Relaxed structures: amorphous Al79Zn21 oxide

A learned potential made each cell by melting and quenching, and DFT then relaxed it at 0 K.

A cell of the glass, with its volume free (Al34O60Zn9), relaxed in r2SCAN+rVV10:
103
Lattice="10.4912 0 0 0 10.4912 0 0 0 10.4912" pbc="T T T"
O 2.766 3.92 0.166
O 0.446 3.149 0.288
Al 1.026 4.881 0.252
O 1.96 9.287 0.277
O 7.707 3.822 0.433
Al 2.005 2.208 0.515
Al 5.578 6.926 0.535
Al 5.128 1.736 0.555
O 7.351 6.975 0.566
O 9.684 7.936 0.619
O 5.115 8.603 0.605
Al 3.605 9.697 0.583
O 8.805 1.455 0.92
Al 9.312 3.243 0.931
O 1.588 6.439 0.917
O 3.491 1.163 0.961
O 9.733 5.243 0.983
Al 0.933 8.133 1.014
Al 4.053 4.694 1.177
O 5.084 3.293 1.382
O 6.087 0.635 1.532
Al 8.25 8.062 1.719
O 5.015 6.01 1.957
O 1.465 1.569 2.103
Zn 6.714 3.728 2.142
Al 7.761 0.799 2.241
O 8.002 9.557 2.543
O 3.627 9.681 2.525
O 2.866 4.493 2.594
O 9.693 3.441 2.678
Al 2.947 0.822 2.846
O 0.86 8.562 2.774
Al 9.246 5.274 2.913
Zn 1.845 6.135 2.883
O 8.487 6.92 3.018
Zn 5.618 9.574 2.977
Al 0.193 2.083 3.18
O 7.027 2.037 3.399
O 7.617 4.614 3.495
O 9.46 0.919 3.609
Al 4.809 6.649 3.554
O 3.212 7.29 3.689
O 6.098 7.8 3.706
Zn 9.823 9.501 3.743
O 3.894 2.123 3.785
Al 2.306 8.82 3.83
O 0.208 5.763 3.862
Al 2.766 3.539 4.024
O 2.15 0.052 4.303
O 1.234 2.701 4.443
Al 5.539 1.827 4.452
O 4.994 5.222 4.625
Al 7.658 7.471 4.687
O 5.87 0.154 4.79
Zn 8.362 2.133 4.843
Al 6.662 4.642 4.947
O 9.302 8.17 5.058
Al 0.118 7.003 5.154
O 1.49 8.122 5.396
O 2.565 4.481 5.504
O 6.023 3.093 5.662
O 7.546 5.942 5.678
Zn 2.134 1.222 5.809
Zn 0.477 3.906 5.862
O 6.898 8.427 6.045
Al 4.016 5.085 6.161
Al 6.886 10.176 6.181
O 8.251 0.761 6.326
O 9.017 3.354 6.279
O 0.018 5.773 6.454
O 3.914 1.384 6.717
O 3.876 8.781 6.808
O 4.843 6.393 6.919
O 0.604 2.006 6.986
Al 2.131 8.541 6.988
Al 5.486 8.078 7.054
Zn 8.446 5.172 7.195
Al 9.272 1.822 7.344
Zn 5.165 2.59 7.487
O 2.083 10.237 7.533
O 5.866 10.017 7.635
Al 4.011 10.385 7.682
O 3.977 4.231 7.806
Al 0.459 6.194 8.095
O 1.451 7.546 8.173
Al 1.122 0.936 8.328
O 6.757 4.694 8.297
Al 5.374 5.797 8.506
O 10.002 0.538 8.757
O 8.252 2.235 8.778
O 9.32 6.084 8.785
O 5.886 7.607 8.772
Al 2.643 3.739 8.857
O 1.271 4.856 8.899
O 2.207 2.014 9.192
O 5.602 2.341 9.421
Al 7.049 3.354 9.387
Al 5.936 9.334 9.478
O 4.309 10.215 9.458
Al 8.599 0.71 9.785
O 7.503 9.909 9.902
O 4.743 5.626 10.121
Al 8.917 6.45 10.412

A cell of the glass, with its volume free (Al34O60Zn9), relaxed in r2SCAN+rVV10:
103
Lattice="10.32 0 0 0 10.32 0 0 0 10.32" pbc="T T T"
O 6.274 8.16 0.129
Al 5.031 6.883 0.271
O 8.446 1.803 0.395
Al 5.349 4.102 0.527
Al 9.307 0.292 0.71
O 1.097 3.077 0.677
Al 7.785 5.468 0.662
O 3.611 3.94 1.024
Al 1.752 1.456 1.188
O 8.592 7.004 1.247
O 1.281 7.895 1.196
O 6.06 5.647 1.265
Zn 9.575 3.032 1.384
O 7.94 9.857 1.43
Zn 6.457 1.063 1.474
Al 1.847 4.63 1.459
Al 7.363 8.241 1.552
O 0.291 0.693 1.807
O 4.446 7.531 1.801
O 5.666 2.826 1.864
Al 10.208 7.148 1.941
O 8.076 4.341 2.054
O 0.186 5.388 2.063
Al 2.76 7.575 2.107
O 3.231 1.231 2.199
Al 3.889 2.908 2.481
O 2.53 5.902 2.595
O 2.05 3.487 3.039
O 5.59 0.189 3.094
Al 9.331 4.783 3.191
O 6.885 8.147 3.235
Zn 5.448 6.77 3.322
O 9.955 8.118 3.362
O 2.911 8.755 3.443
Al 3.853 10.314 3.361
O 9.728 3.063 3.475
Zn 6.344 3.863 3.533
Zn 0.024 10.054 3.578
O 4.39 3.85 3.899
Al 2.943 4.887 4.03
Al 6.885 9.736 4.019
O 8.407 0.38 4.137
O 1.227 1.128 4.374
Al 0.997 2.852 4.488
Al 8.674 2.053 4.588
O 6.506 5.601 4.557
O 9.292 5.742 4.595
O 3.754 6.399 4.717
O 3.647 0.435 5.036
O 7.122 2.722 5.027
Al 10.087 7.553 5.029
Al 2.567 7.829 5.053
O 1.047 8.993 5.308
O 1.982 4.09 5.436
O 1.239 6.62 5.435
Al 7.881 5.909 5.619
Al 1.94 0.175 5.658
O 6.207 9.449 5.681
O 9.903 2.466 5.788
O 8.47 7.659 5.943
Zn 4.956 5.627 5.978
O 3.537 8.621 6.293
Al 4.654 10.117 6.409
Al 1.573 5.357 6.63
Al 6.429 2.643 6.683
Al 6.987 8.26 6.734
O 5.119 1.475 6.983
O 5.533 4.123 7.09
O 8.012 5.044 7.133
O 6.069 6.822 7.146
O 2.261 0.91 7.224
Al 9.583 1.686 7.287
O 9.985 10.294 7.27
Zn 3.476 2.485 7.37
O 2.897 6.242 7.472
O 7.897 2.175 7.725
O 0.353 4.854 7.755
Al 3.336 8.083 8
Al 6.411 5.26 8.25
O 7.577 9.128 8.17
O 4.764 9.373 8.209
Al 9.365 8.969 8.29
Al 9.156 5.631 8.415
O 1.829 8.901 8.43
O 2.655 3.748 8.475
O 9.845 7.293 8.498
Al 1.167 0.286 8.592
O 0.253 2.1 8.658
Al 3.162 5.42 9.047
Al 0.897 3.751 9.172
O 7.599 6.06 9.331
Al 6.226 9.434 9.262
Al 8.11 2.864 9.365
O 4.909 5.348 9.439
Zn 4.016 0.529 9.561
O 3.562 7.311 9.63
Zn 1.183 7.49 9.621
O 6.628 3.685 9.67
O 9.282 4.23 9.729
O 10.023 9.816 9.695
O 5.807 0.623 10.032
O 2.265 0.772 9.981
O 1.664 5.4 10.08

A cell of the glass, with its volume free (Al32O57Zn9), relaxed in r2SCAN+rVV10:
98
Lattice="10.2222 0 0 0 10.2222 0 0 0 10.2222" pbc="T T T"
Zn 5.984 9.451 0.348
O 9.744 9.344 0.415
Al 2.232 6.147 0.538
Zn 8.925 4.94 0.616
Zn 2.825 9.32 0.63
Al 1.404 2.881 0.948
O 0.782 7.064 0.894
O 0.491 1.413 1.515
O 2.989 2.593 1.545
O 4.467 10.176 1.485
Zn 6.132 4.111 1.556
O 0.383 4.211 1.614
O 7.271 8.58 1.652
O 6.146 2.097 1.894
O 7.384 5.46 1.856
Al 8.819 9.31 1.899
Al 4.387 1.747 2.026
O 2.619 5.956 2.232
Al 6.966 7.041 2.49
Al 1.308 7.585 2.536
O 2.744 8.589 2.475
O 8.527 0.617 2.728
O 5.208 7.373 2.827
O 10.167 8.853 3.017
Al 4.456 9.026 2.979
O 4.942 4.558 3.095
Al 0.09 0.823 3.189
Al 6.957 1.226 3.226
Al 4.054 6.046 3.207
Al 0.478 4.764 3.281
O 0.423 6.475 3.58
O 5.822 10.138 3.727
O 1.728 0.587 3.78
O 4.333 2.002 3.87
O 7.987 7.038 3.948
O 9.273 4.285 4.259
Zn 2.45 2.234 4.371
O 6.891 2.456 4.535
Al 5.506 3.643 4.461
O 1.471 3.856 4.477
Al 9.71 7.735 4.557
O 9.823 1.59 4.838
O 3.899 9.172 4.832
Al 8.186 5.504 4.891
O 3.58 6.38 4.873
Al 4.66 0.589 5.009
Zn 1.902 9.619 5.233
O 6.593 4.911 5.317
O 8.911 9.117 5.362
Al 10.032 3.23 5.558
O 1.063 7.932 5.617
Zn 2.687 4.862 5.736
Al 4.139 7.728 5.842
O 4.444 3.867 5.927
O 9.205 6.459 6.018
Al 9.561 0.341 6.102
O 3.157 1.327 6.192
Zn 7.445 8.21 6.191
O 5.622 1.147 6.326
Al 7.168 2.228 6.338
O 5.752 7.236 6.373
O 8.544 3.444 6.658
O 8.042 0.803 6.814
Al 5.796 5.409 6.848
O 0.921 0.24 6.932
O 0.945 2.99 6.95
Al 0.507 6.773 6.884
Al 4.506 2.369 6.96
O 1.607 5.445 7.177
O 3.473 8.149 7.409
Al 1.883 1.655 7.699
O 6.159 3.032 7.723
O 7.194 5.672 7.964
Zn 1.819 8.99 7.999
O 7.809 8.646 8.112
Al 8.316 4.283 8.232
O 4.495 5.529 8.165
O 3.378 2.72 8.253
O 0.427 7.723 8.343
Al 1.079 4.133 8.396
Al 7.876 0.153 8.451
Al 4.256 7.243 8.716
O 9.824 4.911 8.831
Al 7.281 7.173 8.936
O 9.231 0.99 9.001
Al 3.904 4.134 9.164
O 6.488 0.748 9.416
O 1.107 2.5 9.426
O 1.915 0.064 9.454
Al 6.44 2.537 9.492
O 5.727 7.771 9.506
O 2.339 4.726 9.747
O 7.84 3.528 9.778
Al 9.935 7.748 9.908
O 3.142 7.443 10.023
Al 0.3 0.741 10.063
O 8.495 6.831 10.109
O 5.147 3.538 10.194
